Relaxed point defects in Ba2CaO3 (P-3m1)

Each is one defect in a periodic cell, named by the atoms that it adds and removes. Nearby atoms may have rearranged, and its site needn't be the most stable one. Unless it was free, the lattice is the bulk crystal's, which may come from another functional.

One interstitial Cu atom (Ba18Ca9CuO27, charge +1), loosely relaxed in r2SCAN:
55
Lattice="-11.1831 0 0 -5.5916 -9.6849 0 -5.5916 3.2283 9.2813" pbc="T T T"
Ca -9.303 -3.269 0.005
Ca -5.616 -3.267 0.004
Ca -1.863 -3.193 0.024
Ca -11.196 -0.002 0.018
Ca -3.714 -0.002 0.022
Cu -13.06 -7.635 0.545
O -14.814 -8.565 1.288
O -11.288 -8.558 1.286
O -7.455 -8.623 1.31
O -13.054 -5.522 1.28
O -9.278 -5.358 1.299
O -5.636 -5.358 1.298
O -7.459 -2.244 1.308
O -11.199 -2.144 1.308
O -3.714 -2.143 1.305
Ba -16.758 -7.528 2.981
Ba -9.335 -7.53 2.977
Ba -14.912 -4.314 2.98
Ba -11.185 -4.317 2.977
Ba -13.049 -1.078 2.953
Ba -9.306 -1.074 2.982
Ba -5.606 -1.073 2.978
Ba -7.456 -4.316 3.051
Ba -13.047 -7.511 3.277
O -13.048 -3.256 4.622
O -16.764 -3.223 4.644
O -9.335 -3.228 4.643
O -11.157 0.004 4.616
O -3.758 0.003 4.616
O -18.641 -6.486 4.65
O -14.958 -6.42 4.699
O -11.13 -6.418 4.702
O -7.456 -0.033 4.672
Ba -13.048 1.045 6.229
Ba -14.903 -2.151 6.252
Ba -11.195 -2.15 6.251
Ba -7.458 -2.119 6.337
Ba -16.782 -5.382 6.363
Ba -13.046 -5.352 6.376
Ba -9.31 -5.378 6.368
Ba -9.347 1.074 6.353
Ba -5.568 1.075 6.356
O -18.629 -4.229 7.874
O -14.884 -4.274 8.009
O -11.209 -4.274 8.009
O -13.05 -1.087 7.968
O -16.727 -1.049 8.003
O -9.371 -1.049 8.003
O -14.897 2.092 8.002
O -11.203 2.091 8.003
O -7.459 2.147 8.005
Ca -16.531 -3.06 9.247
Ca -9.571 -3.052 9.246
Ca -13.049 2.825 9.246
Ca -13.05 -3.196 9.28

One interstitial Cu atom (Ba18Ca9CuO27, charge +3, atomic moments summing to 1.8 μB), loosely relaxed in r2SCAN:
55
Lattice="-11.1831 0 0 -5.5916 -9.6849 0 -5.5916 3.2283 9.2813" pbc="T T T"
Ca -7.462 -6.398 0.003
Ca -9.299 -3.272 0.011
Ca -5.619 -3.268 0.009
Cu -13.069 -7.652 0.71
O -14.722 -8.465 1.203
O -11.41 -8.429 1.229
O -7.456 -8.626 1.285
O -13.046 -5.831 1.296
O -9.279 -5.352 1.291
O -5.635 -5.35 1.291
O -7.456 -2.225 1.291
O -11.216 -2.137 1.285
O -3.692 -2.135 1.282
Ba -16.773 -7.515 2.989
Ba -9.319 -7.519 2.985
Ba -14.91 -4.31 2.981
Ba -11.184 -4.312 2.978
Ba -7.457 -4.304 3.004
Ba -13.049 -1.066 2.961
Ba -9.307 -1.074 2.973
Ba -5.599 -1.073 2.969
Ba -13.042 -7.531 3.567
O -7.459 -6.476 4.625
O -13.049 -3.27 4.593
O -9.359 -3.217 4.591
O -5.552 -3.211 4.586
O -11.128 0.029 4.586
O -3.784 0.024 4.59
O -14.984 -6.405 4.736
O -11.107 -6.403 4.74
O -7.454 -0.111 4.733
Ba -14.89 -2.142 6.228
Ba -11.21 -2.137 6.224
Ba -13.047 1.032 6.194
Ba -16.778 -5.378 6.329
Ba -9.315 -5.376 6.336
Ba -7.458 -2.16 6.334
Ba -13.047 -5.297 6.41
Ba -9.384 1.042 6.394
Ba -5.53 1.046 6.4
O -14.903 -4.272 8.001
O -11.195 -4.268 7.995
O -16.764 -1.074 8.008
O -13.051 -1.074 7.952
O -9.336 -1.074 8.006
O -14.898 2.11 7.984
O -11.196 2.114 7.989
O -7.458 2.166 7.996
O -18.629 -4.303 8.132
Ca -16.461 -3.045 9.22
Ca -9.653 -3.035 9.211
Ca -7.451 0.14 9.246
Ca -13.049 2.753 9.169
Ca -9.253 3.215 9.267
Ca -5.641 3.22 9.266

One interstitial Cu atom (Ba18Ca9CuO27, charge +2, atomic moments summing to 0.9 μB), relaxed in r2SCAN:
55
Lattice="-11.1831 0 0 -5.5916 -9.6849 0 -5.5916 3.2283 9.2813" pbc="T T T"
Ca -7.463 -6.422 0.008
Ca -11.05 -6.253 0
Ca -9.342 -3.335 0.01
Ca -5.572 -3.338 0
Ca -13.039 -3.218 0.037
Cu -13.095 -8.027 0.561
O -14.793 -8.479 1.208
O -11.376 -8.492 1.191
O -7.459 -8.621 1.302
O -9.318 -5.369 1.297
O -5.598 -5.362 1.294
O -7.451 -2.314 1.32
O -11.167 -2.108 1.302
O -3.737 -2.107 1.294
O -13.054 -5.372 1.36
Ba -13.048 -1.088 2.939
Ba -16.766 -7.508 2.982
Ba -9.343 -7.519 2.968
Ba -14.93 -4.256 3.013
Ba -11.164 -4.26 3.003
Ba -7.455 -4.335 3.033
Ba -5.616 -1.053 2.982
Ba -9.283 -1.049 2.978
Ba -13.042 -7.366 3.362
O -18.657 -6.517 4.63
O -13.046 -3.234 4.645
O -9.292 -3.175 4.648
O -11.125 -0.001 4.57
O -3.781 0.002 4.575
O -14.99 -6.4 4.732
O -11.1 -6.398 4.737
O -5.628 -3.178 4.653
O -7.446 0.033 4.652
Ba -13.043 0.972 6.141
Ba -14.911 -2.156 6.268
Ba -11.186 -2.149 6.268
Ba -7.458 -2.108 6.296
Ba -16.794 -5.378 6.376
Ba -9.291 -5.371 6.377
Ba -13.045 -5.311 6.405
Ba -9.336 1.058 6.363
Ba -5.567 1.066 6.375
O -14.876 2.074 7.943
O -11.198 2.059 7.933
O -14.922 -4.281 7.997
O -11.172 -4.28 7.998
O -16.751 -1.056 8.018
O -13.054 -1.097 7.976
O -9.349 -1.056 8.015
O -7.455 2.186 8.013
O -18.624 -4.109 8.096
Ca -13.025 2.505 9.126
Ca -9.483 -3.008 9.271
Ca -9.248 3.203 9.277
Ca -5.64 3.217 9.278
